Relaxed structures from a DFT study of the Σ53 (6-41)[11-2] symmetric tilt grain boundary in CsCl-type IrAl

They can include metastable forms and reference structures, such as a clean host or a free molecule. Learned potentials proposed many of the starting structures, and made any amorphous part.

One form of the boundary (58 Al and 58 Ir atoms), relaxed in r2SCAN:
116
Lattice="7.3328 0 0 -1.2221 8.8973 0 0 0 24.8652" pbc="T T T"
Al 0.62 0.5 0.095
Ir 3.074 1.328 0.29
Al 5.526 2.153 0.534
Ir 0.641 3.001 0.684
Al 3.103 3.821 0.862
Ir 5.523 4.685 1.065
Al 0.612 5.54 1.281
Ir 3.081 6.356 1.409
Al 5.539 7.225 1.652
Ir 0.62 8.068 1.889
Al 4.277 0.03 2.163
Ir 6.761 0.834 2.355
Al 1.858 1.598 2.721
Ir 4.301 2.517 2.784
Al 6.771 3.305 2.94
Ir 1.902 4.187 3.041
Al 4.259 5.108 3.388
Ir -0.611 5.941 3.482
Al 1.886 6.716 3.619
Ir 4.335 7.575 3.78
Ir 3.16 0.163 4.459
Al -0.577 8.255 4.809
Ir 0.67 2.03 5.03
Al 5.485 1.261 5.143
Al 3.116 2.93 5.073
Ir 5.546 3.839 5.062
Al 0.672 4.594 5.061
Ir 4.31 7.796 6.254
Al 1.813 7.147 6.35
Ir -0.6 6.126 6.53
Al 4.239 5.302 6.621
Ir 1.912 4.392 7.067
Al 6.768 3.505 7.198
Al 1.863 1.744 7.342
Ir 4.266 2.732 7.374
Ir 6.743 1.044 7.738
Al 4.24 0.264 7.875
Ir 0.632 8.27 8.249
Al 5.543 7.434 8.387
Ir 3.074 6.591 8.63
Al 0.608 5.761 8.776
Ir 5.527 4.928 9.02
Al 3.1 4.056 9.233
Ir 0.627 3.209 9.425
Al 5.518 2.367 9.562
Ir 3.06 1.541 9.816
Al 0.602 0.705 9.995
Ir 4.275 8.761 10.239
Al 1.83 7.917 10.437
Ir -0.624 7.08 10.696
Al 4.274 6.244 10.854
Ir 1.819 5.405 11.061
Al -0.616 4.561 11.254
Ir 4.288 3.717 11.452
Al 1.826 2.876 11.643
Ir 6.712 2.026 11.853
Al 4.275 1.184 12.078
Ir 1.826 0.349 12.28
Al 5.491 8.398 12.528
Ir 3.037 7.569 12.722
Al 0.584 6.744 12.967
Ir 5.469 5.897 13.116
Al 3.008 5.077 13.295
Ir 0.588 4.213 13.498
Al 5.499 3.358 13.714
Ir 3.03 2.541 13.842
Al 0.572 1.672 14.084
Ir 5.49 0.829 14.321
Al 1.834 8.868 14.596
Ir -0.65 8.063 14.787
Ir 1.81 6.38 15.216
Al 4.253 7.3 15.153
Al -0.66 5.593 15.373
Ir 4.208 4.711 15.474
Al 1.852 3.79 15.82
Ir 6.722 2.956 15.914
Al 4.225 2.182 16.051
Ir 1.776 1.322 16.212
Ir 2.951 8.734 16.891
Al 6.687 0.642 17.242
Al 5.439 4.303 17.493
Ir 0.565 5.058 17.495
Al 2.995 5.967 17.506
Ir 5.441 6.868 17.463
Al 0.626 7.636 17.575
Ir 1.8 1.101 18.687
Al 4.297 1.751 18.783
Ir 6.711 2.772 18.962
Al 1.872 3.596 19.053
Ir 4.199 4.505 19.5
Al -0.657 5.392 19.631
Ir 1.845 6.165 19.807
Al 4.247 7.153 19.775
Ir -0.632 7.853 20.17
Al 1.87 8.633 20.308
Ir 5.479 0.628 20.682
Al 0.568 1.463 20.819
Ir 3.037 2.306 21.063
Al 5.502 3.136 21.209
Ir 0.583 3.969 21.453
Al 3.011 4.841 21.666
Ir 5.484 5.688 21.857
Al 0.593 6.53 21.995
Ir 3.05 7.356 22.248
Al 5.509 8.192 22.427
Ir 1.836 0.137 22.672
Al 4.281 0.98 22.87
Ir 6.734 1.817 23.129
Al 1.836 2.653 23.286
Ir 4.291 3.492 23.493
Al 6.726 4.336 23.687
Ir 1.822 5.18 23.885
Al 4.285 6.021 24.075
Ir -0.602 6.871 24.285
Al 1.836 7.713 24.511
Ir 4.285 8.548 24.712

One form of the boundary (58 Al and 58 Ir atoms), relaxed in r2SCAN:
116
Lattice="7.3328 0 0 -1.2221 8.8973 0 0 0 24.7795" pbc="T T T"
Ir 5.535 7.755 0.133
Al 0.642 8.603 0.343
Ir 4.318 0.512 0.569
Al 6.754 1.371 0.786
Ir 1.882 2.205 0.966
Al 4.338 3.016 1.186
Ir 6.776 3.882 1.341
Al 1.871 4.705 1.583
Ir 4.315 5.569 1.714
Al -0.579 6.418 1.967
Ir 1.886 7.243 2.114
Al 4.339 8.123 2.488
Ir 0.676 0.061 2.576
Al 3.126 0.851 2.964
Ir 5.56 1.718 3.066
Al 0.675 2.478 3.321
Ir 3.107 3.355 3.376
Al 5.593 4.244 3.569
Ir 0.651 5.063 3.785
Al 3.057 5.985 3.947
Ir 5.569 6.755 4.143
Al 0.668 7.571 4.256
Ir 3.183 8.381 4.743
Ir 1.873 1.078 5.27
Ir 6.789 2.99 5.52
Al 1.933 3.796 5.526
Al 4.324 2.051 5.55
Ir 4.308 4.705 5.56
Al 6.646 0.381 5.802
Al 2.936 6.46 6.724
Al 0.507 7.801 6.732
Ir 5.455 6.881 6.854
Ir 0.671 5.228 7.171
Al 5.63 4.343 7.496
Al 0.648 2.63 7.729
Ir 3.078 3.441 7.681
Al 3.071 0.967 8.044
Ir 5.503 1.831 7.993
Ir 0.577 0.202 8.445
Al 4.22 8.253 8.508
Ir 1.817 7.399 8.845
Al -0.638 6.544 9.03
Ir 4.247 5.716 9.267
Al 1.826 4.862 9.398
Ir 6.736 4.039 9.697
Al 4.278 3.171 9.853
Ir 1.805 2.327 10.063
Al 6.688 1.51 10.254
Ir 4.254 0.651 10.455
Al 0.58 8.719 10.671
Ir 5.462 7.886 10.893
Al 3.023 7.036 11.101
Ir 0.578 6.209 11.315
Al 5.449 5.376 11.488
Ir 3.022 4.519 11.696
Al 0.593 3.675 11.905
Ir 5.47 2.835 12.1
Al 3.012 1.99 12.279
Ir 0.576 1.142 12.522
Al 5.468 0.295 12.733
Ir 1.793 8.385 12.959
Al -0.644 7.526 13.176
Ir 4.229 6.692 13.356
Al 1.772 5.881 13.576
Ir -0.666 5.016 13.731
Al 4.239 4.192 13.973
Ir 1.796 3.328 14.104
Al 6.689 2.479 14.357
Ir 4.225 1.654 14.504
Al 1.771 0.775 14.878
Ir 5.435 8.837 14.966
Al 2.985 8.046 15.354
Ir 0.551 7.179 15.456
Al 5.435 6.419 15.71
Ir 3.004 5.543 15.766
Al 0.518 4.653 15.958
Ir 5.46 3.835 16.175
Al 3.054 2.913 16.337
Ir 0.541 2.142 16.532
Al 5.443 1.326 16.646
Ir 2.927 0.517 17.133
Ir 4.238 7.819 17.66
Ir 1.803 4.192 17.95
Al 4.178 5.102 17.915
Ir -0.678 5.907 17.91
Al 1.786 6.846 17.94
Al -0.535 8.517 18.192
Al 5.604 1.096 19.122
Al 3.175 2.438 19.114
Ir 0.656 2.017 19.244
Ir 5.439 3.67 19.561
Al 0.481 4.554 19.886
Ir 3.032 5.456 20.071
Al 5.463 6.267 20.119
Ir 0.607 7.067 20.383
Al 3.04 7.93 20.434
Ir 5.534 8.695 20.835
Al 1.891 0.644 20.897
Ir 4.293 1.498 21.235
Al 6.748 2.353 21.419
Ir 1.863 3.182 21.657
Al 4.285 4.035 21.788
Ir -0.625 4.858 22.087
Al 1.833 5.726 22.242
Ir 4.306 6.571 22.452
Al -0.577 7.387 22.643
Ir 1.857 8.246 22.845
Al 5.531 0.178 23.06
Ir 0.648 1.011 23.283
Al 3.088 1.861 23.491
Ir 5.533 2.688 23.705
Al 0.662 3.522 23.878
Ir 3.089 4.379 24.086
Al 5.517 5.222 24.295
Ir 0.64 6.062 24.49
Al 3.098 6.907 24.669

One form of the boundary (118 Al and 118 Ir atoms), relaxed in r2SCAN:
236
Lattice="8.5549 -8.8973 0 6.1107 8.8973 0 0 0 25.2159" pbc="T T T"
Al 8.545 -3.649 0.128
Al 7.305 5.254 0.133
Ir 3.659 -2.839 0.346
Ir 11.001 -2.84 0.296
Al 4.899 6.904 0.516
Al 6.107 -1.984 0.575
Ir 1.241 -1.147 0.731
Ir 8.56 -1.144 0.717
Al 11.028 -0.331 0.876
Al 3.68 -0.32 0.964
Ir 6.098 0.549 1.139
Ir 13.477 0.526 1.075
Al 1.266 1.367 1.285
Al 8.531 1.38 1.342
Ir 3.672 2.227 1.503
Ir 11.009 2.219 1.461
Al 7.348 -5.821 1.716
Al 6.107 3.077 1.765
Ir 9.788 -4.994 1.915
Ir 8.556 3.909 1.943
Al 4.896 -4.119 2.228
Al 3.671 4.78 2.193
Ir 7.357 -3.309 2.397
Ir 6.141 5.599 2.388
Al 9.79 -2.497 2.64
Al 2.474 -2.498 2.715
Ir 4.893 -1.64 2.817
Ir 12.242 -1.641 2.754
Al 7.353 -0.838 2.991
Al 6.158 8.04 3.009
Ir 9.796 0.004 3.058
Ir 2.467 0.036 3.181
Al 12.298 0.858 3.258
Al 4.89 0.937 3.435
Ir 8.63 -7.192 3.457
Ir 7.315 1.738 3.595
Al 9.765 2.592 3.683
Al 2.488 2.656 3.752
Ir 6.138 -5.5 3.897
Ir 4.909 3.5 3.956
Al 8.559 -4.626 4.276
Al 7.362 4.254 4.263
Ir 11.023 -3.764 4.453
Ir 9.804 5.002 4.565
Ir 8.557 -2.161 4.966
Ir 7.357 6.715 5.008
Al 3.744 -1.32 5.15
Al 11.074 -1.328 5.118
Ir 6.146 -0.492 5.176
Ir 13.523 -0.485 5.188
Al 8.678 0.39 5.212
Al 6.188 -3.21 5.328
Ir 11.041 1.237 5.267
Al 4.939 5.701 5.329
Al 1.231 0.477 5.438
Ir 3.62 1.362 5.527
Al 7.581 -6.875 5.63
Ir 9.834 -5.925 5.974
Al 5.561 2.995 6.219
Al 9.46 2.97 6.303
Ir 5.892 -5.536 6.605
Ir 7.373 1.411 6.953
Al 9.824 -3.102 7.105
Al 8.619 5.72 7.107
Ir 9.835 -0.458 7.243
Al 5.017 0.391 7.191
Al 12.243 0.444 7.201
Al 7.428 -1.218 7.293
Ir 2.506 -0.563 7.253
Al 6.168 7.662 7.308
Ir 12.244 -2.119 7.437
Ir 4.971 -2.126 7.473
Ir 6.084 5.108 7.84
Ir 7.414 -3.653 7.961
Al 3.669 4.305 8.103
Ir 9.825 -5.362 8.419
Al 4.799 -4.478 8.385
Al 7.394 -6.2 8.507
Ir 8.541 3.555 8.498
Al 6.145 2.677 8.722
Al 1.187 1.012 8.752
Ir 3.663 1.802 8.77
Ir 11.01 1.861 8.905
Al 8.628 1.002 9.037
Ir 6.17 0.133 9.316
Ir 13.492 0.168 9.264
Al 3.703 -0.742 9.422
Al 11.03 -0.726 9.425
Ir 7.323 7.361 9.622
Ir 8.587 -1.515 9.66
Al 4.908 6.504 9.715
Al 6.16 -2.39 9.775
Ir 11.035 -3.206 10.019
Ir 3.658 -3.176 10.082
Al 8.586 -4.022 10.178
Al 7.313 4.891 10.191
Ir 4.89 4.004 10.445
Ir 6.151 -4.886 10.494
Al 2.452 3.161 10.624
Al 9.769 3.175 10.694
Ir 8.568 -6.557 10.868
Ir 7.338 2.32 10.94
Al 4.87 1.487 11.05
Al 12.23 1.492 11.075
Ir 2.436 0.661 11.245
Ir 9.797 0.656 11.321
Al 7.373 -0.211 11.515
Al 6.123 8.704 11.45
Ir 4.908 -1.034 11.679
Ir 12.228 -1.031 11.675
Al 2.421 -1.853 11.858
Al 9.789 -1.878 11.865
Ir 7.349 -2.732 12.101
Ir 6.097 6.171 12.067
Al 4.892 -3.552 12.281
Al 12.208 -3.547 12.26
Ir 9.782 -4.397 12.499
Ir 8.55 4.504 12.515
Al 7.361 -5.254 12.741
Al 6.12 3.649 12.736
Ir 3.665 2.84 12.904
Ir 11.006 2.839 12.954
Al 9.766 -6.904 13.124
Al 8.559 1.984 13.183
Ir 6.105 1.144 13.325
Ir 13.425 1.147 13.339
Al 3.637 0.331 13.484
Al 10.986 0.32 13.572
Ir 1.188 -0.526 13.683
Ir 8.567 -0.549 13.747
Al 6.134 -1.38 13.95
Al 13.399 -1.367 13.893
Ir 3.656 -2.219 14.069
Ir 10.994 -2.227 14.111
Al 7.317 5.821 14.324
Al 8.559 -3.077 14.373
Ir 4.877 4.994 14.523
Ir 6.11 -3.909 14.551
Al 10.994 -4.78 14.801
Al 9.77 4.119 14.836
Ir 8.525 -5.599 14.996
Ir 7.308 3.309 15.005
Al 4.876 2.497 15.248
Al 12.192 2.498 15.323
Ir 2.424 1.641 15.362
Ir 9.772 1.64 15.425
Al 8.507 -8.04 15.617
Al 7.312 0.838 15.599
Ir 4.87 -0.004 15.666
Ir 12.199 -0.036 15.789
Al 2.368 -0.858 15.866
Al 9.775 -0.937 16.043
Ir 6.036 7.192 16.065
Ir 7.35 -1.738 16.203
Al 4.901 -2.592 16.291
Al 12.177 -2.656 16.36
Ir 8.527 5.5 16.505
Ir 9.756 -3.5 16.564
Al 7.304 -4.254 16.87
Al 6.106 4.626 16.884
Ir 3.642 3.764 17.061
Ir 4.862 -5.002 17.173
Ir 7.308 -6.715 17.616
Ir 6.109 2.161 17.574
Al 3.592 1.328 17.726
Al 5.988 -0.39 17.82
Ir 1.143 0.485 17.796
Ir 8.52 0.492 17.784
Al 10.922 1.32 17.758
Al 9.726 -5.701 17.937
Ir 3.625 -1.237 17.875
Al 8.478 3.21 17.936
Al 13.434 -0.477 18.046
Ir 11.045 -1.362 18.135
Al 7.085 6.875 18.238
Ir 4.832 5.925 18.582
Al 9.105 -2.995 18.827
Al 5.206 -2.97 18.911
Ir 8.774 5.536 19.213
Ir 7.293 -1.411 19.561
Al 6.047 -5.72 19.715
Al 4.841 3.102 19.713
Al 2.422 -0.444 19.809
Al 9.649 -0.391 19.799
Al 8.498 -7.662 19.916
Ir 4.83 0.458 19.851
Ir 12.159 0.563 19.861
Al 7.237 1.218 19.901
Ir 2.422 2.119 20.045
Ir 9.695 2.126 20.081
Ir 8.582 -5.108 20.448
Ir 7.252 3.653 20.569
Al 10.997 -4.305 20.711
Al 9.867 4.478 20.993
Ir 4.84 5.362 21.027
Ir 6.124 -3.555 21.106
Al 7.272 6.2 21.115
Al 8.521 -2.677 21.33
Ir 11.003 -1.802 21.378
Al 13.478 -1.012 21.36
Ir 3.656 -1.861 21.513
Al 6.038 -1.002 21.645
Ir 1.173 -0.168 21.872
Ir 8.496 -0.133 21.924
Al 3.636 0.726 22.033
Al 10.963 0.742 22.03
Ir 7.343 -7.361 22.229
Al 9.758 -6.504 22.323
Ir 6.079 1.515 22.268
Al 8.506 2.39 22.383
Ir 3.63 3.206 22.627
Ir 11.008 3.176 22.69
Al 7.353 -4.891 22.799
Al 6.08 4.022 22.786
Ir 9.776 -4.004 23.053
Ir 8.515 4.886 23.102
Al 12.214 -3.161 23.232
Al 4.896 -3.175 23.302
Ir 7.327 -2.32 23.548
Ir 6.098 6.557 23.476
Al 2.435 -1.492 23.683
Al 9.796 -1.487 23.658
Ir 4.869 -0.656 23.929
Ir 12.229 -0.661 23.853
Al 8.543 -8.704 24.058
Al 7.293 0.211 24.123
Ir 2.437 1.031 24.283
Ir 9.757 1.034 24.287
Al 4.876 1.878 24.473
Al 12.244 1.853 24.466
Ir 8.569 -6.171 24.675
Ir 7.316 2.732 24.709
Al 2.458 3.547 24.868
Al 9.773 3.552 24.889
Ir 6.116 -4.504 25.123
Ir 4.884 4.397 25.107

One form of the boundary (58 Al and 58 Ir atoms), relaxed in r2SCAN:
116
Lattice="7.3328 0 0 -1.2221 8.8973 0 0 0 24.8155" pbc="T T T"
Ir 4.266 8.834 0.145
Al 0.598 0.777 0.38
Ir 3.041 1.596 0.561
Al 5.494 2.461 0.805
Ir 0.607 3.292 0.954
Al 3.074 4.129 1.151
Ir 5.492 4.998 1.386
Al 0.577 5.829 1.596
Ir 3.037 6.654 1.754
Al 5.489 7.506 2.001
Ir 0.614 8.342 2.205
Al 4.261 0.336 2.436
Ir 6.755 1.143 2.636
Al 1.866 1.927 2.915
Ir 4.285 2.814 3.003
Al 6.766 3.612 3.208
Ir 1.877 4.455 3.318
Al 4.208 5.427 3.822
Ir -0.643 6.191 3.848
Al 1.844 7.028 4.022
Ir 4.277 7.964 4.153
Al -0.527 8.69 4.531
Ir 3.162 0.627 4.773
Ir 0.709 2.279 5.229
Al 3.15 3.164 5.293
Ir 5.563 3.941 5.318
Al 5.604 1.377 5.354
Al 0.816 4.911 5.414
Ir 2.504 7.088 6.375
Al 4.953 7.691 6.398
Al 4.197 5.18 6.973
Ir -0.682 5.93 7.001
Al 1.934 1.389 7.366
Al 6.812 3.292 7.397
Ir 1.924 4.077 7.36
Ir 4.334 2.425 7.517
Ir 6.777 0.752 7.926
Al 3.076 8.823 8.085
Ir 0.695 7.952 8.48
Al 5.553 7.171 8.814
Ir 3.052 6.269 8.975
Al 0.639 5.46 9.074
Ir 5.526 4.607 9.3
Al 3.125 3.739 9.496
Ir 0.642 2.92 9.697
Al 5.546 2.073 9.788
Ir 3.104 1.261 10.044
Al 0.661 0.423 10.208
Ir 4.296 8.489 10.507
Al 1.84 7.651 10.695
Ir -0.587 6.79 10.977
Al 4.293 5.943 11.132
Ir 1.842 5.104 11.369
Al -0.581 4.245 11.525
Ir 4.316 3.42 11.727
Al 1.858 2.576 11.918
Ir 6.739 1.722 12.135
Al 4.277 0.919 12.328
Ir 1.844 0.063 12.552
Al 5.513 8.12 12.788
Ir 3.069 7.301 12.969
Al 0.617 6.437 13.213
Ir 5.504 5.605 13.362
Al 3.037 4.768 13.559
Ir 0.618 3.899 13.794
Al 5.534 3.068 14.004
Ir 3.074 2.244 14.162
Al 0.621 1.391 14.409
Ir 5.497 0.555 14.613
Al 1.849 8.561 14.844
Ir -0.645 7.754 15.043
Al 4.244 6.971 15.323
Ir 1.826 6.084 15.41
Al -0.656 5.285 15.616
Ir 4.233 4.442 15.726
Al 1.903 3.47 16.23
Ir 6.754 2.706 16.256
Al 4.267 1.869 16.43
Ir 1.834 0.934 16.561
Al 6.637 0.207 16.939
Ir 2.949 8.27 17.18
Ir 5.401 6.618 17.636
Ir 0.548 4.956 17.726
Al 2.96 5.733 17.7
Al 5.294 3.987 17.822
Al 0.507 7.521 17.762
Al 1.158 1.207 18.806
Ir 3.607 1.809 18.783
Ir 6.793 2.967 19.409
Al 1.914 3.717 19.381
Ir 4.186 4.82 19.767
Al -0.702 5.605 19.805
Al 4.177 7.509 19.774
Ir 1.776 6.472 19.925
Ir -0.666 8.145 20.334
Al 3.034 0.074 20.493
Ir 5.416 0.946 20.888
Al 0.558 1.727 21.222
Ir 3.059 2.629 21.383
Al 5.472 3.437 21.482
Ir 0.585 4.29 21.708
Al 2.986 5.158 21.903
Ir 5.469 5.978 22.105
Al 0.565 6.824 22.196
Ir 3.007 7.636 22.452
Al 5.45 8.474 22.616
Ir 1.815 0.408 22.915
Al 4.271 1.246 23.103
Ir 6.697 2.107 23.385
Al 1.817 2.954 23.539
Ir 4.269 3.793 23.776
Al 6.691 4.652 23.933
Ir 1.794 5.477 24.135
Al 4.253 6.322 24.326
Ir -0.629 7.175 24.543
Al 1.834 7.978 24.736

The cleaved cell (58 Al and 58 Ir atoms), relaxed in r2SCAN:
116
Lattice="7.3328 0 0 -1.2221 8.8973 0 0 0 37.8652" pbc="T T F"
Ir 4.307 7.619 7.043
Al 1.881 6.829 7.088
Al 4.285 5.147 7.351
Ir -0.592 6.043 7.391
Al 6.726 3.535 7.712
Ir 1.849 4.386 7.751
Al 1.821 1.865 8.105
Ir 4.274 2.764 8.137
Al 4.265 0.262 8.527
Ir 6.727 1.071 8.476
Ir 0.671 8.295 8.85
Al 5.568 7.45 9.096
Ir 3.085 6.588 9.368
Al 0.631 5.738 9.491
Ir 5.51 4.91 9.76
Al 3.058 4.054 9.889
Ir 0.597 3.211 10.136
Al 5.496 2.356 10.255
Ir 3.041 1.519 10.543
Al 0.594 0.692 10.654
Ir 4.261 8.734 10.973
Al 1.817 7.92 11.1
Ir -0.612 7.076 11.377
Al 4.274 6.229 11.559
Ir 1.817 5.403 11.764
Al -0.626 4.551 11.956
Ir 4.267 3.705 12.152
Al 1.808 2.867 12.326
Ir 6.7 2.013 12.551
Al 4.262 1.172 12.777
Ir 1.808 0.33 12.982
Al 5.481 8.388 13.22
Ir 3.023 7.555 13.433
Al 0.577 6.735 13.66
Ir 5.465 5.891 13.812
Al 3 5.064 13.99
Ir 0.579 4.204 14.194
Al 5.488 3.347 14.401
Ir 3.015 2.528 14.537
Al 0.561 1.662 14.774
Ir 5.481 0.819 15.023
Al 1.82 8.86 15.288
Ir -0.664 8.051 15.493
Al 4.237 7.291 15.844
Ir 1.796 6.373 15.917
Al -0.67 5.582 16.064
Ir 4.202 4.702 16.164
Al 1.845 3.786 16.514
Ir 6.717 2.952 16.608
Al 4.213 2.176 16.741
Ir 1.764 1.317 16.906
Ir 2.944 8.732 17.591
Al 6.678 0.642 17.939
Al 5.428 4.296 18.185
Ir 0.556 5.061 18.189
Al 2.988 5.944 18.194
Ir 5.427 6.861 18.158
Al 0.608 7.642 18.243
Ir 1.804 1.113 19.379
Al 4.3 1.761 19.476
Ir 6.71 2.782 19.658
Al 1.874 3.61 19.747
Ir 4.198 4.532 20.194
Al -0.666 5.412 20.323
Ir 1.834 6.189 20.493
Al 4.247 7.172 20.472
Ir -0.63 7.871 20.865
Al 1.872 8.655 21.006
Ir 5.484 0.645 21.371
Al 0.575 1.482 21.509
Ir 3.041 2.33 21.749
Al 5.503 3.162 21.902
Ir 0.587 3.997 22.144
Al 3.01 4.873 22.361
Ir 5.483 5.71 22.558
Al 0.59 6.555 22.7
Ir 3.052 7.374 22.939
Al 5.516 8.209 23.126
Ir 1.842 0.157 23.354
Al 4.295 1 23.55
Ir 6.744 1.849 23.805
Al 1.844 2.684 23.97
Ir 4.286 3.527 24.179
Al 6.72 4.381 24.386
Ir 1.825 5.211 24.589
Al 4.283 6.053 24.804
Ir -0.597 6.892 24.999
Al 1.856 7.723 25.209
Ir 4.296 8.562 25.398
Al 0.64 0.509 25.621
Ir 3.08 1.354 25.803
Al 5.531 2.198 26.032
Ir 0.653 3.057 26.224
Al 3.085 3.89 26.45
Ir 5.526 4.728 26.641
Al 0.623 5.57 26.912
Ir 3.078 6.382 27.033
Al 5.529 7.238 27.295
Ir 0.639 8.075 27.433
Al 4.329 0.025 27.684
Ir 6.773 0.88 27.822
Al 1.889 1.707 28.079
Ir 4.314 2.572 28.211
Al 6.777 3.366 28.482
Ir 1.924 4.291 28.713
Al 4.318 5.126 29.117
Ir -0.533 5.951 29.15
Al 1.903 6.79 29.418
Ir 4.346 7.633 29.433
Ir 3.127 0.375 29.816
Al -0.54 8.394 29.89
Ir 0.741 2.011 30.233
Al 5.596 1.124 30.258
Al 3.13 2.797 30.552
Ir 5.536 3.564 30.583
Al 0.514 4.4 30.822
